Relaxed structures from a DFT study of acac adsorbed on Si-terminated IrSi(011) (axes b < a < c)

They can include metastable forms and reference structures, such as a clean host or a free molecule. Learned potentials proposed many of the starting structures, and made any amorphous part.

A slab (C5H7Ir48O2Si48), relaxed in rev-vdW-DF2 with the first 48 atoms held:
110
Lattice="13.176 0 0 -5.5698 11.9409 0 0 0 25" pbc="T T F"
Si 6.923 2.416 6
Si -0.296 2.818 6
Si 2.237 5.401 6
Si 8.194 5.803 6
Si -2.449 8.386 6
Si 3.507 8.788 6
Si 6.04 11.371 6
Si -1.179 11.774 6
Ir 0.398 0.6 6.788
Ir 4.62 2.107 6.788
Ir 8.888 3.585 6.788
Ir -0.066 5.092 6.788
Ir 4.201 6.571 6.788
Ir 8.423 8.078 6.788
Ir -0.485 9.556 6.788
Ir 3.737 11.063 6.788
Ir 6.696 0.194 7.05
Ir 10.963 1.672 7.05
Ir 2.009 3.179 7.05
Ir 6.277 4.657 7.05
Ir -2.677 6.164 7.05
Ir 1.59 7.643 7.05
Ir 5.812 9.15 7.05
Ir -3.096 10.628 7.05
Si 2.703 0.961 7.837
Si 8.66 1.364 7.837
Si 11.193 3.947 7.837
Si 3.973 4.349 7.837
Si 6.506 6.932 7.837
Si -0.713 7.334 7.837
Si 1.82 9.917 7.837
Si 7.777 10.319 7.837
Si 12.434 0.724 8.916
Si 5.215 1.126 8.916
Si 7.747 3.709 8.916
Si 0.528 4.111 8.916
Si 3.061 6.694 8.916
Si 9.018 7.096 8.916
Si -1.625 9.68 8.916
Si 4.331 10.082 8.916
Ir 10.131 0.415 9.704
Ir 1.222 1.894 9.704
Ir 5.444 3.401 9.704
Ir 9.712 4.879 9.704
Ir 0.758 6.386 9.704
Ir 5.025 7.864 9.704
Ir -3.929 9.371 9.704
Ir 0.339 10.849 9.704
Ir 7.519 1.498 9.908
Ir -1.38 2.966 9.909
Ir 2.838 4.485 9.91
Ir 7.125 5.969 9.925
Ir 2.429 8.946 9.905
Ir 6.638 10.457 9.899
Ir -2.261 11.926 9.893
Ir -1.852 7.474 9.951
Si 3.514 2.26 10.733
Si 9.51 2.643 10.742
Si -1.192 5.256 10.721
Si 4.821 5.63 10.73
Si 7.333 8.242 10.746
Si 0.147 8.626 10.708
Si 2.63 11.229 10.744
Si -4.562 11.601 10.735
Si 0.088 2.107 11.891
Si 6.127 2.477 11.88
Si 8.619 5.073 11.884
Si 1.445 5.456 11.863
Si 3.901 8.116 11.867
Si -3.312 8.456 11.891
Si -0.776 11.092 11.872
Si 5.255 11.44 11.886
Ir 5.986 9.218 12.546
Ir -3.084 10.794 12.53
Ir 6.843 0.269 12.597
Ir 10.967 1.838 12.603
Ir 2.141 3.246 12.56
Ir 6.269 4.796 12.569
Ir 1.603 7.807 12.557
Ir -0.529 4.313 12.749
Ir -2.592 6.277 12.686
Ir -1.021 8.829 12.728
Ir 4.185 1.328 12.799
Ir 8.369 2.861 12.769
Ir 3.666 5.845 12.783
Ir 3.31 10.29 12.799
Ir 7.485 11.786 12.81
Ir 7.939 7.247 12.894
Si -0.261 6.586 13.334
Si 9.099 0.631 13.427
Si 1.853 1.019 13.403
Si 4.397 3.607 13.407
Si 5.609 7.023 13.362
Si 0.954 9.984 13.391
Si 10.358 4.002 13.598
Si 8.251 9.598 13.59
C 10.109 6.116 14.81
C 8.672 6.529 14.954
O 10.169 4.691 15.124
H 8.05 5.675 15.239
O 8.642 9.025 15.166
C 8.058 7.764 15.255
H -2.156 7.939 15.573
H -1.124 6.471 15.714
C -2.156 6.859 15.773
H 6.132 8.587 15.803
H 6.302 6.822 16.135
C 6.824 7.79 16.114
H -2.51 6.684 16.805
H 7.152 8.023 17.142

A slab (C5H7Ir48O2Si48), relaxed in rev-vdW-DF2 with the first 48 atoms held:
110
Lattice="13.176 0 0 -5.5698 11.9409 0 0 0 25" pbc="T T F"
Si 6.923 2.416 6
Si -0.296 2.818 6
Si 2.237 5.401 6
Si 8.194 5.803 6
Si -2.449 8.386 6
Si 3.507 8.788 6
Si 6.04 11.371 6
Si -1.179 11.774 6
Ir 0.398 0.6 6.788
Ir 4.62 2.107 6.788
Ir 8.888 3.585 6.788
Ir -0.066 5.092 6.788
Ir 4.201 6.571 6.788
Ir 8.423 8.078 6.788
Ir -0.485 9.556 6.788
Ir 3.737 11.063 6.788
Ir 6.696 0.194 7.05
Ir 10.963 1.672 7.05
Ir 2.009 3.179 7.05
Ir 6.277 4.657 7.05
Ir -2.677 6.164 7.05
Ir 1.59 7.643 7.05
Ir 5.812 9.15 7.05
Ir -3.096 10.628 7.05
Si 2.703 0.961 7.837
Si 8.66 1.364 7.837
Si 11.193 3.947 7.837
Si 3.973 4.349 7.837
Si 6.506 6.932 7.837
Si -0.713 7.334 7.837
Si 1.82 9.917 7.837
Si 7.777 10.319 7.837
Si 12.434 0.724 8.916
Si 5.215 1.126 8.916
Si 7.747 3.709 8.916
Si 0.528 4.111 8.916
Si 3.061 6.694 8.916
Si 9.018 7.096 8.916
Si -1.625 9.68 8.916
Si 4.331 10.082 8.916
Ir 10.131 0.415 9.704
Ir 1.222 1.894 9.704
Ir 5.444 3.401 9.704
Ir 9.712 4.879 9.704
Ir 0.758 6.386 9.704
Ir 5.025 7.864 9.704
Ir -3.929 9.371 9.704
Ir 0.339 10.849 9.704
Ir 7.518 1.504 9.904
Ir -1.383 2.968 9.913
Ir 7.129 5.962 9.901
Ir -1.858 7.465 9.907
Ir 6.638 10.457 9.897
Ir -2.267 11.924 9.908
Ir 2.862 4.529 9.98
Ir 2.419 8.94 9.958
Si 3.511 2.263 10.716
Si 9.499 2.651 10.744
Si -1.208 5.258 10.734
Si 4.881 5.64 10.697
Si 7.321 8.239 10.737
Si 0.111 8.619 10.722
Si 2.618 11.246 10.699
Si -4.562 11.595 10.736
Si 0.058 2.085 11.883
Si 6.117 2.473 11.871
Si 8.564 5.098 11.893
Si 1.327 5.425 11.858
Si 3.917 8.041 11.856
Si -3.264 8.418 11.897
Si -0.811 11.056 11.867
Si 5.234 11.427 11.874
Ir 6.819 0.262 12.548
Ir 2.1 3.19 12.539
Ir 5.935 9.203 12.527
Ir 10.939 1.814 12.6
Ir 6.228 4.827 12.561
Ir -2.558 6.221 12.601
Ir -3.104 10.749 12.568
Ir 3.538 5.737 12.715
Ir 1.643 7.726 12.681
Ir 3.275 10.251 12.716
Ir 4.167 1.3 12.768
Ir 8.338 2.852 12.79
Ir -0.551 4.282 12.765
Ir 7.938 7.27 12.804
Ir -1 8.785 12.784
Ir 7.462 11.781 12.791
Si 9.066 0.585 13.39
Si 1.828 1.002 13.405
Si 4.391 3.564 13.365
Si 10.304 4.014 13.437
Si 8.173 9.545 13.414
Si 0.93 10.009 13.36
Si -0.318 6.552 13.527
Si 5.615 6.981 13.529
C 3.509 6.433 14.735
C 2.317 7.489 14.715
O 4.755 7.082 14.998
H 2.803 8.413 15.073
O 0.134 6.602 15.282
H 2.383 4.774 15.608
C 1.22 7.188 15.64
H 4.163 4.622 15.717
C 3.32 5.329 15.766
H 3.333 5.761 16.782
C 1.276 7.638 17.057
H 0.802 8.638 17.095
H 2.306 7.747 17.415
H 0.69 6.974 17.707

A slab (C5H7Ir48O2Si48), relaxed in rev-vdW-DF2 with the first 48 atoms held:
110
Lattice="13.176 0 0 -5.5698 11.9409 0 0 0 25" pbc="T T F"
Si 6.923 2.416 6
Si -0.296 2.818 6
Si 2.237 5.401 6
Si 8.194 5.803 6
Si -2.449 8.386 6
Si 3.507 8.788 6
Si 6.04 11.371 6
Si -1.179 11.774 6
Ir 0.398 0.6 6.788
Ir 4.62 2.107 6.788
Ir 8.888 3.585 6.788
Ir -0.066 5.092 6.788
Ir 4.201 6.571 6.788
Ir 8.423 8.078 6.788
Ir -0.485 9.556 6.788
Ir 3.737 11.063 6.788
Ir 6.696 0.194 7.05
Ir 10.963 1.672 7.05
Ir 2.009 3.179 7.05
Ir 6.277 4.657 7.05
Ir -2.677 6.164 7.05
Ir 1.59 7.643 7.05
Ir 5.812 9.15 7.05
Ir -3.096 10.628 7.05
Si 2.703 0.961 7.837
Si 8.66 1.364 7.837
Si 11.193 3.947 7.837
Si 3.973 4.349 7.837
Si 6.506 6.932 7.837
Si -0.713 7.334 7.837
Si 1.82 9.917 7.837
Si 7.777 10.319 7.837
Si 12.434 0.724 8.916
Si 5.215 1.126 8.916
Si 7.747 3.709 8.916
Si 0.528 4.111 8.916
Si 3.061 6.694 8.916
Si 9.018 7.096 8.916
Si -1.625 9.68 8.916
Si 4.331 10.082 8.916
Ir 10.131 0.415 9.704
Ir 1.222 1.894 9.704
Ir 5.444 3.401 9.704
Ir 9.712 4.879 9.704
Ir 0.758 6.386 9.704
Ir 5.025 7.864 9.704
Ir -3.929 9.371 9.704
Ir 0.339 10.849 9.704
Ir 7.519 1.501 9.888
Ir -1.384 2.966 9.909
Ir 2.829 4.49 9.887
Ir 7.106 5.953 9.915
Ir 2.433 8.941 9.902
Ir 6.637 10.455 9.902
Ir -1.82 7.515 9.98
Ir -2.264 11.929 9.954
Si 3.493 2.287 10.694
Si 9.497 2.639 10.733
Si -1.175 5.25 10.714
Si 4.804 5.631 10.722
Si 7.308 8.237 10.711
Si 0.18 8.618 10.726
Si 2.648 11.218 10.714
Si -4.573 11.611 10.749
Si -0.782 10.998 11.837
Si 0.081 2.081 11.885
Si 6.08 2.415 11.88
Si 8.539 5.061 11.879
Si 1.413 5.444 11.869
Si 3.852 8.048 11.879
Si -3.319 8.417 11.863
Si 5.235 11.414 11.885
Ir 6.845 0.224 12.478
Ir 2.136 3.213 12.494
Ir -2.584 6.18 12.536
Ir 5.917 9.185 12.528
Ir 10.949 1.8 12.575
Ir 6.225 4.749 12.555
Ir 1.537 7.795 12.576
Ir -3.074 10.698 12.71
Ir 4.121 1.18 12.752
Ir 8.333 2.822 12.78
Ir -0.526 4.275 12.76
Ir 3.642 5.807 12.771
Ir 7.935 7.251 12.769
Ir -1.117 8.777 12.793
Ir 3.281 10.237 12.772
Ir 7.486 11.808 12.804
Si 9.057 0.58 13.403
Si 4.335 3.52 13.378
Si 10.306 3.989 13.401
Si -0.311 6.548 13.398
Si 5.612 6.961 13.39
Si 8.128 9.546 13.384
Si 0.998 9.964 13.515
Si 1.793 1.088 13.593
C -2.158 10.827 14.706
C -1.09 9.75 14.76
C 3.636 0.351 14.927
O 0.243 10.212 14.999
O 2.37 0.956 15.185
H -2.993 10.523 15.354
H 5.679 0.55 15.637
H -2.412 8.219 15.591
H -0.662 7.908 15.828
C -1.438 8.685 15.795
C 4.662 0.836 15.922
H 4.593 1.927 16.021
H -1.475 9.171 16.787
H 4.436 0.386 16.908

A slab (C5H7Ir48O2Si48), relaxed in rev-vdW-DF2 with the first 48 atoms held:
110
Lattice="13.176 0 0 -5.5698 11.9409 0 0 0 25" pbc="T T F"
Si 6.923 2.416 6
Si -0.296 2.818 6
Si 2.237 5.401 6
Si 8.194 5.803 6
Si -2.449 8.386 6
Si 3.507 8.788 6
Si 6.04 11.371 6
Si -1.179 11.774 6
Ir 0.398 0.6 6.788
Ir 4.62 2.107 6.788
Ir 8.888 3.585 6.788
Ir -0.066 5.092 6.788
Ir 4.201 6.571 6.788
Ir 8.423 8.078 6.788
Ir -0.485 9.556 6.788
Ir 3.737 11.063 6.788
Ir 6.696 0.194 7.05
Ir 10.963 1.672 7.05
Ir 2.009 3.179 7.05
Ir 6.277 4.657 7.05
Ir -2.677 6.164 7.05
Ir 1.59 7.643 7.05
Ir 5.812 9.15 7.05
Ir -3.096 10.628 7.05
Si 2.703 0.961 7.837
Si 8.66 1.364 7.837
Si 11.193 3.947 7.837
Si 3.973 4.349 7.837
Si 6.506 6.932 7.837
Si -0.713 7.334 7.837
Si 1.82 9.917 7.837
Si 7.777 10.319 7.837
Si 12.434 0.724 8.916
Si 5.215 1.126 8.916
Si 7.747 3.709 8.916
Si 0.528 4.111 8.916
Si 3.061 6.694 8.916
Si 9.018 7.096 8.916
Si -1.625 9.68 8.916
Si 4.331 10.082 8.916
Ir 10.131 0.415 9.704
Ir 1.222 1.894 9.704
Ir 5.444 3.401 9.704
Ir 9.712 4.879 9.704
Ir 0.758 6.386 9.704
Ir 5.025 7.864 9.704
Ir -3.929 9.371 9.704
Ir 0.339 10.849 9.704
Ir 7.524 1.502 9.907
Ir -1.377 2.977 9.914
Ir 2.836 4.486 9.912
Ir 7.115 5.964 9.913
Ir -1.864 7.459 9.902
Ir 2.439 8.949 9.878
Ir 6.639 10.461 9.912
Ir -2.255 11.935 9.91
Si 3.515 2.271 10.742
Si 4.822 5.633 10.736
Si 7.306 8.245 10.743
Si 0.142 8.621 10.657
Si 2.621 11.226 10.744
Si -4.557 11.613 10.738
Si 9.507 2.647 10.75
Si -1.165 5.248 10.765
Si 0.101 2.163 11.893
Si 6.151 2.485 11.886
Si 8.603 5.124 11.888
Si 1.435 5.477 11.912
Si 3.919 8.104 11.868
Si -3.269 8.45 11.867
Si -0.743 11.088 11.913
Si 5.249 11.457 11.891
Ir 1.59 7.816 12.445
Ir 6.851 0.269 12.585
Ir 10.981 1.847 12.61
Ir 2.168 3.269 12.591
Ir 6.296 4.83 12.59
Ir -2.515 6.248 12.582
Ir -1.023 8.827 12.647
Ir 5.959 9.243 12.596
Ir -3.078 10.796 12.564
Ir 4.204 1.335 12.808
Ir 8.381 2.881 12.811
Ir -0.468 4.367 12.842
Ir 3.687 5.862 12.79
Ir 7.995 7.315 12.809
Ir 3.294 10.269 12.787
Ir 7.494 11.841 12.801
Si 9.082 0.618 13.417
Si 1.868 1.052 13.4
Si 4.42 3.623 13.412
Si 10.362 4.044 13.415
Si 5.658 7.024 13.412
Si 8.213 9.605 13.41
Si 0.977 9.912 13.537
Si -0.265 6.686 13.563
O -0.19 7.089 15.287
O 0.816 9.879 15.265
H -2.871 6.67 15.401
H 5.01 0.129 15.797
C -1.124 7.65 16.016
C -0.189 10.012 16.095
C -2.301 6.809 16.35
C -1.074 8.988 16.44
C -0.355 11.387 16.646
H -1.985 5.804 16.663
H -2.959 7.265 17.098
H -1.873 9.283 17.121
H 0.594 11.727 17.086
H -1.163 11.461 17.382

A slab (C5H7Ir48O2Si48), relaxed in rev-vdW-DF2 with the first 48 atoms held:
110
Lattice="13.176 0 0 -5.5698 11.9409 0 0 0 25" pbc="T T F"
Si 6.923 2.416 6
Si -0.296 2.818 6
Si 2.237 5.401 6
Si 8.194 5.803 6
Si -2.449 8.386 6
Si 3.507 8.788 6
Si 6.04 11.371 6
Si -1.179 11.774 6
Ir 0.398 0.6 6.788
Ir 4.62 2.107 6.788
Ir 8.888 3.585 6.788
Ir -0.066 5.092 6.788
Ir 4.201 6.571 6.788
Ir 8.423 8.078 6.788
Ir -0.485 9.556 6.788
Ir 3.737 11.063 6.788
Ir 6.696 0.194 7.05
Ir 10.963 1.672 7.05
Ir 2.009 3.179 7.05
Ir 6.277 4.657 7.05
Ir -2.677 6.164 7.05
Ir 1.59 7.643 7.05
Ir 5.812 9.15 7.05
Ir -3.096 10.628 7.05
Si 2.703 0.961 7.837
Si 8.66 1.364 7.837
Si 11.193 3.947 7.837
Si 3.973 4.349 7.837
Si 6.506 6.932 7.837
Si -0.713 7.334 7.837
Si 1.82 9.917 7.837
Si 7.777 10.319 7.837
Si 12.434 0.724 8.916
Si 5.215 1.126 8.916
Si 7.747 3.709 8.916
Si 0.528 4.111 8.916
Si 3.061 6.694 8.916
Si 9.018 7.096 8.916
Si -1.625 9.68 8.916
Si 4.331 10.082 8.916
Ir 10.131 0.415 9.704
Ir 1.222 1.894 9.704
Ir 5.444 3.401 9.704
Ir 9.712 4.879 9.704
Ir 0.758 6.386 9.704
Ir 5.025 7.864 9.704
Ir -3.929 9.371 9.704
Ir 0.339 10.849 9.704
Ir 7.521 1.504 9.879
Ir -1.378 2.979 9.907
Ir 2.834 4.487 9.91
Ir 7.113 5.957 9.905
Ir -1.854 7.465 9.909
Ir 2.437 8.965 9.945
Ir 6.635 10.46 9.904
Ir -2.262 11.93 9.905
Si 3.505 2.271 10.727
Si 9.501 2.644 10.733
Si 4.816 5.63 10.729
Si 7.327 8.235 10.72
Si 0.124 8.625 10.734
Si 2.659 11.227 10.742
Si -4.559 11.61 10.717
Si -1.18 5.255 10.753
Si 0.071 2.139 11.881
Si 6.111 2.473 11.855
Si 8.606 5.125 11.881
Si 1.437 5.474 11.887
Si 3.89 8.061 11.866
Si -3.226 8.444 11.879
Si -0.784 11.062 11.891
Si 5.184 11.441 11.912
Ir 6.86 0.253 12.447
Ir 5.958 9.196 12.526
Ir 10.93 1.828 12.569
Ir 2.145 3.25 12.577
Ir 6.284 4.812 12.562
Ir -2.524 6.243 12.618
Ir 1.575 7.819 12.554
Ir -3.103 10.8 12.556
Ir 4.181 1.318 12.774
Ir 8.331 2.868 12.772
Ir -0.495 4.324 12.81
Ir 3.677 5.842 12.794
Ir 7.999 7.297 12.789
Ir -1.001 8.852 12.781
Ir 7.452 11.819 12.758
Ir 3.33 10.205 12.895
Si 1.832 1.039 13.393
Si 4.403 3.598 13.401
Si 10.33 4.006 13.411
Si -0.273 6.613 13.436
Si 5.667 6.994 13.393
Si 8.212 9.583 13.366
Si 8.938 0.691 13.57
Si 0.942 10.071 13.561
H 5.943 11.56 14.911
C 3.914 10.787 15.03
O 8.956 0.153 15.172
O 0.879 10.159 15.286
H 5.845 9.843 15.419
C 5.359 10.823 15.485
C 3.197 9.645 15.589
C 1.861 9.46 15.874
H 3.861 8.864 15.971
H 0.784 7.668 16.251
H 5.347 11.161 16.536
C 1.382 8.409 16.813
H 2.204 7.9 17.328
H 0.705 8.862 17.554
